Relaxed structures from a DFT study of C on O's site in HfO2 (P21/c)

They can include metastable forms and reference structures, such as a clean host or a free molecule. Learned potentials proposed many of the starting structures, and made any amorphous part.

A periodic cell (CHf48O95, charge +4), relaxed in HSE06:
144
Lattice="-4.2489 10.3633 -5.2169 4.2489 10.3633 5.2169 11.0918 -5.1816 -5.2374" pbc="T T T"
Hf 7.601 5.466 -8.944
C 8.643 2.636 -8.195
O 6.148 6.552 -7.97
O 6.563 3.912 -7.737
O 6.647 9.046 -7.742
O 8.509 6.049 -7.148
O 3.378 6.085 -7.085
O 8.514 11.255 -7.069
Hf 5.099 10.173 -6.76
Hf 5.024 4.983 -6.74
Hf 2.26 7.583 -6.375
Hf 7.239 2.533 -6.265
Hf 7.289 7.554 -6.336
O 8.99 -1.565 -6.022
O 3.882 3.493 -6
O 8.994 8.633 -6.034
O 3.922 8.685 -6.019
O 8.946 3.638 -5.881
O -1.216 8.658 -5.867
O 10.864 1.24 -5.395
O 0.649 6.471 -5.355
O 10.836 -3.913 -5.341
O 5.723 1.294 -5.327
O 5.727 6.434 -5.348
O 10.865 6.42 -5.334
O 0.653 11.62 -5.334
O 5.768 11.63 -5.338
O 10.989 11.598 -5.341
O 6.202 3.918 -5.108
O 1.199 9.137 -5.143
O 6.242 9.093 -5.12
O 8.191 1.51 -4.734
O 8.063 6.808 -4.493
O -2.112 11.919 -4.46
O 8.115 12.028 -4.456
O 2.934 6.91 -4.446
O 2.98 12.063 -4.45
Hf 9.733 -2.324 -4.152
Hf -0.159 7.968 -4.227
Hf 4.627 2.779 -4.121
Hf 9.766 2.804 -4.145
Hf 9.688 7.928 -4.146
Hf 4.669 7.994 -4.136
Hf -0.448 13.145 -4.135
Hf 4.667 13.185 -4.131
Hf 9.742 13.173 -4.148
O -2.259 7.015 -3.95
Hf 11.846 10.353 -3.783
Hf 6.885 0.223 -3.74
Hf 12.007 0.218 -3.706
Hf 1.83 5.384 -3.714
Hf 6.855 5.38 -3.675
Hf 11.992 5.396 -3.691
Hf 1.812 10.624 -3.693
Hf 6.88 10.571 -3.709
Hf 6.861 15.763 -3.737
O 8.557 -0.898 -3.383
O 3.477 4.293 -3.394
O 3.472 9.475 -3.392
O 8.61 9.476 -3.402
O 8.56 14.654 -3.434
O 8.513 4.18 -3.335
O 3.444 14.648 -3.349
O -1.867 8.97 -3.2
O 10.445 1.336 -2.75
O 5.308 1.31 -2.729
O 0.213 6.508 -2.741
O 5.301 6.506 -2.724
O 10.417 6.513 -2.734
O 10.615 11.635 -2.66
O 0.18 11.668 -2.717
O 5.324 11.693 -2.724
O 5.306 16.878 -2.738
O 5.799 -1.323 -2.528
O 0.69 3.809 -2.5
O 5.77 3.839 -2.491
O 10.906 3.857 -2.516
O 5.801 9.03 -2.509
O 10.919 9.026 -2.52
O 0.604 9.063 -2.549
O 0.67 14.2 -2.488
O 5.787 14.222 -2.508
O 7.687 0.987 -1.927
O 7.646 6.097 -1.857
O 2.53 0.854 -1.844
O 2.492 6.034 -1.807
O 12.746 6.084 -1.826
O 2.527 11.269 -1.817
O 7.653 11.279 -1.841
O 2.499 16.471 -1.719
Hf 4.241 -0.206 -1.553
Hf -0.912 15.308 -1.552
Hf -0.685 4.886 -1.48
Hf 4.223 4.96 -1.5
Hf 9.327 4.954 -1.53
Hf 4.243 10.153 -1.533
Hf 9.314 10.158 -1.507
Hf 4.22 15.336 -1.537
Hf -0.874 10.196 -1.433
Hf 1.29 17.994 -1.166
Hf 1.377 2.307 -1.083
Hf 6.461 2.389 -1.094
Hf 11.562 2.377 -1.108
Hf 1.353 7.566 -1.092
Hf 6.442 7.552 -1.091
Hf 11.55 7.559 -1.088
Hf 1.345 12.735 -1.092
Hf 6.435 12.748 -1.103
O 3.039 3.442 -0.785
O 13.302 3.455 -0.8
O 3.03 8.667 -0.808
O 8.137 8.674 -0.785
O 8.126 3.528 -0.735
O 2.992 13.896 -0.729
O 4.871 6.445 -0.114
O 9.997 6.444 -0.131
O 4.843 11.663 -0.108
O 0.289 3.891 0.107
O 5.345 3.929 0.13
O 10.482 3.917 0.092
O 0.239 9.086 0.114
O 5.344 9.122 0.097
O 10.463 9.118 0.083
O 0.172 14.223 0.086
O 5.336 14.312 0.109
O 0.27 19.461 0.132
O 2.072 6.898 0.776
O 7.191 6.87 0.792
O 12.315 6.906 0.755
O 2.052 12.129 0.83
O 7.181 12.06 0.777
Hf 3.78 7.987 1.059
Hf 8.894 7.98 1.073
Hf 3.785 13.168 1.078
Hf 6.004 5.393 1.531
Hf 6.009 10.577 1.5
O 2.598 4.265 1.816
O 2.61 9.495 1.816
O 7.689 9.432 1.851
O 2.566 14.83 1.92
O 4.443 6.524 2.488
O 4.451 11.686 2.499
O 4.917 9.029 2.71
Hf 3.337 10.164 3.682

A periodic cell (CHf48O95, charge +6), relaxed in HSE06:
144
Lattice="-4.2489 10.3633 -5.2169 4.2489 10.3633 5.2169 11.0918 -5.1816 -5.2374" pbc="T T T"
Hf 7.594 5.431 -8.945
O 6.183 6.525 -7.953
O 6.625 3.813 -7.693
O 6.648 9.028 -7.744
O 8.751 1.822 -7.119
O 8.505 5.861 -7.063
O 3.379 6.036 -7.067
O 8.5 11.218 -7.048
Hf 5.034 4.971 -6.744
Hf 5.101 10.155 -6.74
Hf 2.288 7.575 -6.405
Hf 7.283 7.547 -6.32
Hf 6.902 2.373 -6.188
O 3.965 8.629 -6.058
O 9.032 8.561 -6.094
O 8.976 -1.563 -6.023
O 3.938 3.422 -6.024
O -1.216 8.721 -5.812
O 0.667 6.488 -5.382
O 10.824 -3.923 -5.329
O 5.592 1.195 -5.284
O 10.815 1.221 -5.342
O 10.976 3.854 -5.284
O 5.728 6.404 -5.336
O 10.928 6.438 -5.347
O 0.652 11.632 -5.326
O 5.765 11.611 -5.326
O 10.983 11.6 -5.331
O 1.265 9.167 -5.204
O 6.179 3.89 -5.075
O 6.256 9.067 -5.128
O 8.057 1.724 -4.641
O 8.048 6.827 -4.485
O 2.983 12.122 -4.452
O 2.909 6.941 -4.433
O -2.128 11.92 -4.403
O 8.095 12.04 -4.431
Hf -0.066 8.011 -4.288
Hf 9.742 -2.326 -4.153
Hf 9.686 7.923 -4.168
Hf -0.442 13.171 -4.165
Hf 4.553 2.795 -4.058
O -2.239 7.004 -4.074
Hf 4.669 7.977 -4.133
Hf 9.749 13.149 -4.149
Hf 4.686 13.197 -4.146
Hf 9.787 2.697 -4.023
Hf 11.836 10.343 -3.769
Hf 6.882 15.749 -3.75
Hf 6.862 0.186 -3.689
Hf 12.015 0.189 -3.705
Hf 1.804 5.401 -3.709
Hf 6.847 5.377 -3.674
Hf 11.991 5.423 -3.684
Hf 1.871 10.642 -3.728
Hf 6.85 10.564 -3.707
O 8.569 4.229 -3.501
O 8.625 14.683 -3.452
O 8.589 -0.839 -3.421
O 3.461 4.33 -3.391
O 3.515 9.511 -3.432
O 8.588 9.456 -3.435
O 3.464 14.668 -3.371
C -2.169 7.628 -2.967
O -1.801 8.852 -3
O 10.411 6.509 -2.756
O 0.214 6.556 -2.755
O 5.333 16.882 -2.757
O 5.302 1.328 -2.712
O 10.446 1.318 -2.701
O 5.282 6.505 -2.713
O 10.505 11.611 -2.671
O 0.205 11.712 -2.728
O 5.308 11.707 -2.723
O 0.678 9.12 -2.612
O 5.805 -1.317 -2.55
O 0.668 3.834 -2.494
O 10.921 3.832 -2.544
O 5.757 3.852 -2.485
O 5.791 9.021 -2.506
O 10.901 9.012 -2.53
O 0.684 14.214 -2.493
O 5.811 14.224 -2.522
O 7.662 0.937 -1.884
O 7.629 6.059 -1.859
O 2.514 0.859 -1.829
O 2.461 6.039 -1.782
O 12.723 6.078 -1.839
O 7.607 11.228 -1.823
O 2.523 11.279 -1.827
O 2.522 16.501 -1.729
Hf 4.234 -0.178 -1.56
Hf 9.338 4.971 -1.561
Hf -0.737 10.367 -1.558
Hf -0.901 15.315 -1.555
Hf 4.244 15.351 -1.559
Hf -0.744 4.918 -1.49
Hf 4.208 4.978 -1.489
Hf 9.245 10.077 -1.536
Hf 4.238 10.159 -1.526
Hf 1.294 17.996 -1.152
Hf 1.35 2.319 -1.076
Hf 6.464 2.407 -1.1
Hf 11.583 2.369 -1.079
Hf 6.41 7.532 -1.09
Hf 1.322 7.565 -1.097
Hf 11.542 7.569 -1.08
Hf 6.427 12.742 -1.106
Hf 1.41 12.79 -1.085
O 3.034 3.432 -0.797
O 13.32 3.435 -0.809
O 8.173 3.499 -0.812
O 8.119 8.615 -0.799
O 2.97 8.697 -0.805
O 3.028 13.92 -0.731
O 9.998 6.426 -0.148
O 4.834 6.452 -0.101
O 4.837 11.658 -0.107
O 0.275 3.89 0.099
O 5.349 3.946 0.118
O 10.505 3.917 0.073
O 5.317 9.112 0.098
O 10.453 9.1 0.073
O 0.178 14.238 0.084
O 5.358 14.326 0.102
O 0.281 19.458 0.152
O 2.002 6.95 0.794
O 7.176 6.869 0.786
O 12.312 6.922 0.77
O 2.067 12.147 0.839
O 7.133 12.088 0.81
Hf 3.756 7.988 1.065
Hf 8.883 7.964 1.069
Hf 3.805 13.182 1.092
Hf 6.004 5.401 1.539
Hf 5.989 10.568 1.51
O 2.626 4.303 1.782
O 2.58 9.503 1.805
O 7.685 9.433 1.851
O 2.561 14.819 1.897
O 4.436 6.533 2.503
O 4.441 11.695 2.512
O 4.896 9.034 2.719
Hf 3.328 10.166 3.683

A periodic cell (CHf48O95, charge +5, net moment 1 μB), relaxed in HSE06:
144
Lattice="-4.2489 10.3633 -5.2169 4.2489 10.3633 5.2169 11.0918 -5.1816 -5.2374" pbc="T T T"
Hf 7.617 5.413 -8.927
O 6.193 6.535 -7.957
O 6.561 3.866 -7.686
O 6.65 9.034 -7.739
O 8.77 1.636 -7.195
O 3.373 6.074 -7.081
O 8.503 5.877 -7.045
O 8.503 11.223 -7.046
Hf 5.019 4.983 -6.739
Hf 5.098 10.152 -6.74
Hf 2.255 7.584 -6.378
Hf 6.973 2.366 -6.276
Hf 7.291 7.549 -6.321
O 9.038 8.573 -6.087
O 8.969 -1.553 -6.023
O 3.914 3.453 -6.013
O 3.94 8.653 -6.039
O -1.226 8.741 -5.839
O 10.921 6.433 -5.359
O 0.655 6.485 -5.361
O 10.834 -3.923 -5.33
O 5.641 1.218 -5.321
O 10.836 1.231 -5.332
O 10.984 3.86 -5.272
O 5.734 6.41 -5.337
O 0.656 11.634 -5.337
O 5.761 11.611 -5.327
O 10.954 11.608 -5.328
O 1.216 9.147 -5.177
O 6.21 3.881 -5.099
O 6.252 9.069 -5.127
O 8.082 1.735 -4.658
O 8.054 6.838 -4.48
O 2.986 12.101 -4.462
O 2.935 6.913 -4.444
O -2.125 11.923 -4.4
O 8.085 12.046 -4.432
Hf 9.75 -2.326 -4.158
Hf 9.7 7.939 -4.168
Hf -0.158 7.989 -4.227
Hf -0.444 13.169 -4.164
Hf 4.586 2.797 -4.086
Hf 4.669 7.976 -4.134
Hf 4.679 13.197 -4.144
Hf 9.744 13.164 -4.143
Hf 9.793 2.695 -4.022
Hf 11.858 10.393 -3.771
Hf 6.872 0.203 -3.707
Hf 12.017 0.19 -3.707
Hf 1.81 5.397 -3.706
Hf 6.858 5.372 -3.689
Hf 11.99 5.421 -3.689
Hf 1.859 10.621 -3.735
Hf 6.85 10.568 -3.707
Hf 6.874 15.765 -3.746
O 8.582 4.238 -3.499
O 8.59 -0.842 -3.419
O 3.466 4.306 -3.383
O 3.504 9.495 -3.421
O 8.58 9.453 -3.431
O 3.461 14.664 -3.372
O 8.59 14.683 -3.447
C -2.416 7.611 -3.049
O -1.847 8.847 -3.005
O 10.417 6.519 -2.758
O 5.314 1.331 -2.731
O 10.451 1.32 -2.699
O 0.251 6.536 -2.741
O 5.294 6.503 -2.718
O 10.444 11.616 -2.69
O 0.197 11.69 -2.737
O 5.305 11.707 -2.724
O 5.315 16.891 -2.748
O 0.677 9.1 -2.595
O 5.808 -1.305 -2.544
O 0.659 3.846 -2.486
O 10.923 3.837 -2.535
O 5.773 3.852 -2.496
O 5.788 9.023 -2.503
O 10.909 9.037 -2.53
O 0.681 14.203 -2.496
O 5.803 14.229 -2.516
O 7.675 0.953 -1.901
O 7.633 6.059 -1.861
O 2.521 0.882 -1.836
O 2.495 6.052 -1.788
O 12.73 6.088 -1.848
O 7.606 11.234 -1.827
O 2.521 11.275 -1.836
O 2.519 16.489 -1.742
Hf 4.23 -0.184 -1.552
Hf 9.34 4.974 -1.558
Hf -0.748 10.335 -1.57
Hf -0.895 15.322 -1.552
Hf -0.781 4.959 -1.513
Hf 4.22 4.971 -1.495
Hf 9.25 10.089 -1.537
Hf 4.235 10.157 -1.523
Hf 4.242 15.352 -1.548
Hf 1.342 2.333 -1.075
Hf 6.466 2.403 -1.107
Hf 11.581 2.37 -1.076
Hf 6.416 7.532 -1.093
Hf 1.334 7.556 -1.093
Hf 11.549 7.578 -1.088
Hf 6.424 12.744 -1.102
Hf 1.405 12.779 -1.088
Hf 1.311 17.988 -1.122
O 3.03 3.445 -0.785
O 13.306 3.45 -0.805
O 8.17 3.503 -0.81
O 8.119 8.622 -0.798
O 2.973 8.703 -0.791
O 3.032 13.905 -0.742
O 9.998 6.436 -0.149
O 4.843 6.451 -0.102
O 4.845 11.653 -0.107
O 0.263 3.903 0.098
O 5.354 3.942 0.115
O 10.493 3.922 0.078
O 5.323 9.111 0.104
O 10.449 9.107 0.077
O 0.196 14.255 0.092
O 5.356 14.319 0.109
O 0.266 19.462 0.156
O 2.022 6.94 0.797
O 7.182 6.868 0.782
O 12.317 6.922 0.756
O 2.072 12.127 0.825
O 7.16 12.073 0.793
O 2.108 17.322 1.011
Hf 3.768 7.99 1.076
Hf 8.884 7.975 1.071
Hf 3.798 13.188 1.098
Hf 6.007 5.403 1.538
Hf 5.996 10.577 1.513
O 2.625 4.298 1.789
O 7.686 9.438 1.849
O 2.579 9.497 1.811
O 2.56 14.772 1.876
O 4.439 6.528 2.506
O 4.442 11.7 2.51
O 4.9 9.035 2.731
Hf 3.334 10.165 3.688

A periodic cell (CHf48O95, charge +4), relaxed in HSE06:
144
Lattice="-4.2489 10.3633 -5.2169 4.2489 10.3633 5.2169 11.0918 -5.1816 -5.2374" pbc="T T T"
Hf 7.588 5.431 -8.924
C 8.528 2.359 -8.165
O 6.179 6.566 -7.963
O 6.494 3.946 -7.709
O 6.643 9.049 -7.736
O 8.806 1.356 -7.176
O 8.499 5.892 -7.062
O 3.351 6.097 -7.088
O 8.504 11.228 -7.047
Hf 4.993 4.993 -6.729
Hf 5.085 10.156 -6.746
Hf 7.065 2.379 -6.443
Hf 2.224 7.594 -6.365
Hf 7.29 7.558 -6.324
O 9.035 8.586 -6.083
O 8.971 -1.576 -6.034
O 3.885 3.469 -6.017
O 3.919 8.668 -6.038
O -1.25 8.758 -5.803
O 5.683 1.235 -5.366
O 10.908 6.428 -5.364
O 10.825 -3.918 -5.333
O 10.855 1.229 -5.326
O 10.998 3.86 -5.26
O 5.73 6.425 -5.346
O 0.635 6.48 -5.343
O 0.654 11.634 -5.348
O 5.749 11.612 -5.333
O 10.937 11.613 -5.326
O 1.18 9.135 -5.159
O 6.225 3.889 -5.144
O 6.243 9.072 -5.129
O 8.085 1.782 -4.668
O 8.057 6.841 -4.491
O 2.94 6.902 -4.451
O 2.981 12.092 -4.472
O -2.13 11.924 -4.407
O 8.07 12.052 -4.435
Hf 9.739 -2.315 -4.164
Hf -0.213 7.968 -4.169
Hf 9.703 7.952 -4.166
Hf -0.45 13.166 -4.167
Hf 4.629 2.791 -4.134
Hf 4.666 7.974 -4.138
Hf 4.668 13.198 -4.145
Hf 9.737 13.175 -4.138
Hf 9.785 2.69 -4.028
Hf 11.867 10.43 -3.753
Hf 6.878 0.244 -3.749
Hf 12.014 0.19 -3.709
Hf 1.819 5.383 -3.709
Hf 6.862 5.363 -3.716
Hf 11.98 5.412 -3.695
Hf 1.849 10.609 -3.74
Hf 6.848 10.57 -3.707
Hf 6.857 15.773 -3.744
O 8.597 4.258 -3.502
O 8.589 -0.822 -3.437
O 3.481 4.289 -3.395
O 8.563 9.442 -3.425
O 3.5 9.491 -3.422
O 3.451 14.666 -3.373
O 8.545 14.679 -3.449
O 5.313 1.327 -2.75
O 10.416 6.526 -2.76
O -1.784 8.723 -2.808
O 10.45 1.324 -2.699
O 0.277 6.518 -2.73
O 5.298 6.497 -2.73
O 10.341 11.601 -2.715
O 0.186 11.674 -2.746
O 5.294 11.708 -2.731
O 5.291 16.896 -2.74
O 0.706 9.095 -2.584
O 5.803 -1.297 -2.54
O 0.666 3.839 -2.495
O 5.79 3.846 -2.516
O 10.922 3.841 -2.528
O 5.78 9.019 -2.503
O 10.906 9.05 -2.521
O 0.676 14.195 -2.499
O 5.787 14.231 -2.516
O 7.677 0.969 -1.922
O 7.631 6.061 -1.871
O 12.724 6.086 -1.853
O 2.522 0.889 -1.84
O 2.518 6.051 -1.796
O 7.586 11.228 -1.827
O 2.516 11.272 -1.843
O 2.509 16.488 -1.732
Hf 9.334 4.976 -1.562
Hf -0.76 10.307 -1.575
Hf 4.226 -0.193 -1.543
Hf -0.8 4.96 -1.529
Hf 4.231 4.963 -1.512
Hf 9.254 10.108 -1.527
Hf 4.231 10.154 -1.524
Hf -0.892 15.326 -1.548
Hf 4.232 15.352 -1.539
Hf 1.338 2.339 -1.079
Hf 6.463 2.399 -1.117
Hf 11.575 2.372 -1.076
Hf 1.344 7.544 -1.09
Hf 6.421 7.53 -1.097
Hf 11.544 7.579 -1.094
Hf 6.416 12.74 -1.104
Hf 1.393 12.769 -1.088
Hf 1.311 17.989 -1.089
O 3.028 3.449 -0.785
O 8.159 3.507 -0.813
O 13.299 3.454 -0.805
O 8.111 8.63 -0.788
O 2.979 8.701 -0.786
O 3.033 13.883 -0.759
O 9.988 6.441 -0.151
O 4.848 6.447 -0.108
O 4.849 11.645 -0.11
O 0.261 3.901 0.103
O 5.353 3.94 0.108
O 10.478 3.924 0.077
O 5.325 9.11 0.109
O 10.446 9.11 0.083
O 0.203 14.265 0.101
O 5.351 14.313 0.106
O 0.256 19.474 0.162
O 2.04 6.928 0.796
O 7.182 6.863 0.782
O 12.307 6.926 0.753
O 2.071 12.105 0.812
O 7.181 12.057 0.777
O 2.07 17.344 1.042
Hf 3.776 7.99 1.082
Hf 8.882 7.983 1.075
Hf 3.79 13.184 1.094
Hf 6.002 5.405 1.536
Hf 6.002 10.582 1.513
O 2.621 4.292 1.793
O 2.575 9.49 1.811
O 2.566 14.731 1.841
O 7.672 9.422 1.868
O 4.439 6.523 2.507
O 4.44 11.695 2.507
O 4.897 9.03 2.742
Hf 3.329 10.164 3.685

A periodic cell (CHf48O95, charge +5, net moment 1 μB), relaxed in HSE06:
144
Lattice="-4.2489 10.3633 -5.2169 4.2489 10.3633 5.2169 11.0918 -5.1816 -5.2374" pbc="T T T"
Hf 7.619 5.428 -8.917
O 6.195 6.55 -7.946
O 6.564 3.881 -7.675
O 6.652 9.049 -7.729
O 8.774 1.651 -7.183
O 3.375 6.089 -7.07
O 8.505 5.892 -7.034
O 8.506 11.239 -7.035
Hf 5.022 4.999 -6.728
Hf 5.1 10.167 -6.73
Hf 2.257 7.599 -6.368
Hf 6.976 2.382 -6.265
Hf 7.293 7.564 -6.31
O 9.04 8.588 -6.077
O 8.972 -1.538 -6.013
O 3.916 3.468 -6.003
O 3.942 8.668 -6.029
O -1.223 8.755 -5.828
O 0.657 6.5 -5.351
O 10.836 -3.908 -5.319
O 5.644 1.233 -5.311
O 10.839 1.246 -5.321
O 10.987 3.875 -5.261
O 5.737 6.425 -5.327
O 10.924 6.448 -5.348
O 0.658 11.649 -5.327
O 5.763 11.626 -5.317
O 10.957 11.623 -5.317
O 1.218 9.162 -5.166
O 6.212 3.896 -5.088
O 6.255 9.084 -5.116
O 8.085 1.751 -4.647
O 8.057 6.853 -4.469
O 2.988 12.116 -4.451
O 2.937 6.928 -4.433
O -2.122 11.938 -4.389
O 8.088 12.061 -4.422
Hf -0.156 8.004 -4.217
Hf 9.703 7.954 -4.157
Hf -0.441 13.184 -4.154
Hf 9.753 -2.311 -4.147
Hf 4.589 2.812 -4.075
Hf 4.672 7.991 -4.123
Hf 4.681 13.212 -4.133
Hf 9.746 13.179 -4.132
Hf 9.795 2.71 -4.011
Hf 11.861 10.408 -3.761
Hf 6.875 0.218 -3.696
Hf 12.019 0.205 -3.696
Hf 1.813 5.411 -3.696
Hf 6.86 5.387 -3.678
Hf 11.993 5.436 -3.678
Hf 1.861 10.636 -3.725
Hf 6.853 10.583 -3.696
Hf 6.876 15.78 -3.736
O 8.585 4.253 -3.488
O 8.593 -0.827 -3.409
O 3.468 4.321 -3.372
O 3.507 9.51 -3.41
O 8.583 9.468 -3.421
O 3.463 14.679 -3.361
O 8.592 14.698 -3.437
C -2.413 7.626 -3.037
O -1.844 8.863 -2.994
O 5.317 1.345 -2.72
O 10.453 1.335 -2.688
O 5.296 6.518 -2.708
O 10.419 6.534 -2.747
O 0.254 6.551 -2.73
O 10.448 11.631 -2.68
O 0.2 11.705 -2.727
O 5.307 11.722 -2.714
O 5.318 16.906 -2.737
O 0.68 9.115 -2.584
O 5.811 -1.29 -2.533
O 0.661 3.861 -2.476
O 5.775 3.867 -2.485
O 10.926 3.852 -2.524
O 5.791 9.038 -2.492
O 10.912 9.052 -2.519
O 0.684 14.218 -2.486
O 5.806 14.244 -2.505
O 7.678 0.968 -1.891
O 7.636 6.074 -1.851
O 2.523 0.897 -1.825
O 2.498 6.067 -1.777
O 12.733 6.103 -1.838
O 7.609 11.25 -1.817
O 2.523 11.29 -1.826
O 2.521 16.504 -1.731
Hf -0.746 10.35 -1.559
Hf 4.233 -0.169 -1.541
Hf -0.778 4.974 -1.502
Hf 4.223 4.986 -1.485
Hf 9.342 4.989 -1.547
Hf 9.253 10.104 -1.527
Hf 4.238 10.172 -1.512
Hf -0.893 15.336 -1.541
Hf 4.244 15.367 -1.537
Hf 1.344 2.348 -1.064
Hf 6.469 2.418 -1.096
Hf 11.584 2.385 -1.065
Hf 6.418 7.547 -1.082
Hf 1.337 7.571 -1.083
Hf 11.551 7.593 -1.077
Hf 1.407 12.794 -1.077
Hf 6.427 12.759 -1.092
Hf 1.314 18.003 -1.111
O 3.032 3.46 -0.774
O 8.172 3.518 -0.8
O 13.309 3.465 -0.794
O 8.122 8.637 -0.788
O 2.976 8.718 -0.78
O 3.034 13.92 -0.731
O 4.846 6.466 -0.091
O 10.001 6.451 -0.139
O 4.848 11.668 -0.096
O 0.266 3.918 0.109
O 10.496 3.937 0.088
O 5.357 3.957 0.125
O 5.326 9.126 0.114
O 10.452 9.122 0.087
O 0.199 14.269 0.103
O 5.359 14.334 0.119
O 0.269 19.476 0.167
O 7.185 6.883 0.793
O 12.32 6.937 0.766
O 2.025 6.955 0.808
O 2.074 12.142 0.835
O 7.163 12.088 0.803
O 2.11 17.337 1.022
Hf 3.77 8.005 1.087
Hf 8.887 7.99 1.082
Hf 3.8 13.203 1.109
Hf 6.009 5.418 1.548
Hf 5.999 10.592 1.524
O 2.627 4.313 1.8
O 2.582 9.512 1.822
O 7.689 9.453 1.86
O 2.563 14.787 1.887
O 4.442 6.543 2.517
O 4.445 11.715 2.521
O 4.902 9.05 2.742
Hf 3.336 10.18 3.699

A periodic cell (CHf48O95, charge +4), relaxed in HSE06:
144
Lattice="-4.2489 10.3633 -5.2169 4.2489 10.3633 5.2169 11.0918 -5.1816 -5.2374" pbc="T T T"
Hf 7.631 5.458 -8.965
O 6.175 6.523 -7.964
O 6.626 3.818 -7.755
O 6.654 9.029 -7.733
O 3.381 6.023 -7.051
O 8.501 5.983 -7.086
O 8.52 11.221 -7.031
O 8.335 0.697 -6.906
O 9.034 3.306 -6.879
Hf 5.071 4.945 -6.752
Hf 5.099 10.148 -6.747
Hf 2.276 7.557 -6.385
Hf 7.129 2.271 -6.317
Hf 7.295 7.561 -6.316
O 9.06 -1.783 -6.1
O 3.955 8.619 -6.067
O 9.034 8.615 -6.061
O 3.918 3.444 -6.029
O -1.231 8.687 -5.825
O 10.834 -3.902 -5.35
O 10.798 1.27 -5.355
O 0.646 6.458 -5.361
O 5.687 1.212 -5.313
O 5.735 6.407 -5.345
O 10.89 6.461 -5.337
O 0.64 11.625 -5.33
O 5.75 11.608 -5.332
O 11.12 3.921 -5.195
O 1.21 9.135 -5.172
O 6.24 3.878 -5.143
O 6.233 9.079 -5.12
O 8.059 1.807 -4.501
O 8.055 6.861 -4.475
O 2.904 6.92 -4.431
O -2.13 11.97 -4.427
O 2.952 12.115 -4.433
O 8.081 12.05 -4.432
Hf -0.133 7.937 -4.258
Hf 9.749 -2.354 -4.169
Hf 9.721 7.975 -4.153
Hf -0.452 13.177 -4.16
Hf 4.673 13.186 -4.15
Hf 9.757 13.17 -4.162
Hf 4.635 2.794 -4.126
Hf 4.656 7.967 -4.135
Hf 9.816 2.718 -4.035
Hf 6.885 0.209 -3.714
Hf 12.017 0.176 -3.701
Hf 1.8 5.359 -3.682
Hf 6.874 5.368 -3.717
Hf 11.977 5.404 -3.699
Hf 1.82 10.628 -3.717
Hf 6.849 10.567 -3.703
Hf 6.876 15.745 -3.732
O -2.259 7.539 -3.642
Hf 11.902 10.464 -3.596
O 8.618 -0.82 -3.468
O 8.629 4.301 -3.522
O 8.61 14.68 -3.455
O 3.482 4.297 -3.399
O 3.473 9.494 -3.431
O 8.563 9.461 -3.412
O 3.468 14.688 -3.4
C -2.192 8.616 -2.935
O 5.302 1.32 -2.723
O 10.456 1.319 -2.704
O 0.23 6.528 -2.737
O 5.295 6.498 -2.731
O 10.412 6.518 -2.746
O 0.17 11.706 -2.72
O 5.288 11.7 -2.73
O 10.348 11.677 -2.712
O 5.324 16.878 -2.737
O 0.543 9.092 -2.615
O 5.804 -1.322 -2.538
O 0.648 3.838 -2.506
O 5.791 3.839 -2.514
O 10.918 3.827 -2.518
O 5.768 9.017 -2.51
O 10.881 9.018 -2.529
O 0.691 14.221 -2.483
O 5.795 14.212 -2.525
O 7.619 6.045 -1.852
O 2.505 0.871 -1.828
O 7.64 0.89 -1.85
O 2.496 6.044 -1.79
O 12.685 6.01 -1.811
O 2.471 11.238 -1.806
O 7.583 11.217 -1.811
O 2.515 16.492 -1.715
Hf 4.229 -0.185 -1.556
Hf 9.336 4.973 -1.56
Hf 4.23 15.333 -1.559
Hf -0.919 4.976 -1.512
Hf 4.229 4.968 -1.514
Hf 9.258 10.107 -1.523
Hf 4.217 10.155 -1.53
Hf -0.8 10.35 -1.512
Hf -0.865 15.328 -1.509
Hf 1.291 18.033 -1.172
Hf 1.324 2.371 -1.101
Hf 6.459 2.389 -1.107
Hf 11.583 2.363 -1.079
Hf 1.303 7.541 -1.096
Hf 6.42 7.535 -1.098
Hf 11.54 7.549 -1.087
Hf 6.428 12.741 -1.1
Hf 1.377 12.796 -1.063
O 13.325 3.416 -0.841
O 3.032 3.458 -0.791
O 8.176 3.469 -0.833
O 8.121 8.627 -0.789
O 2.969 8.673 -0.82
O 3.07 13.834 -0.806
O 4.847 6.445 -0.108
O 9.979 6.417 -0.133
O 4.853 11.644 -0.113
O 0.018 16.833 -0.024
O 0.251 3.931 0.109
O 5.357 3.941 0.111
O 10.493 3.912 0.083
O 5.314 9.112 0.087
O 10.458 9.091 0.083
O 0.209 14.288 0.133
O 5.366 14.312 0.094
O 0.256 19.514 0.087
O 2.014 6.92 0.784
O 7.171 6.882 0.795
O 12.283 6.926 0.795
O 7.18 12.072 0.791
O 2.051 12.15 0.856
Hf 3.753 7.99 1.049
Hf 8.895 7.969 1.076
Hf 3.802 13.188 1.085
Hf 6.001 5.406 1.534
Hf 6.002 10.584 1.5
O 2.657 14.862 1.709
O 2.635 4.3 1.82
O 2.588 9.506 1.783
O 7.682 9.428 1.859
O 4.432 6.539 2.508
O 4.438 11.693 2.494
O 4.897 9.038 2.685
Hf 3.328 10.174 3.673
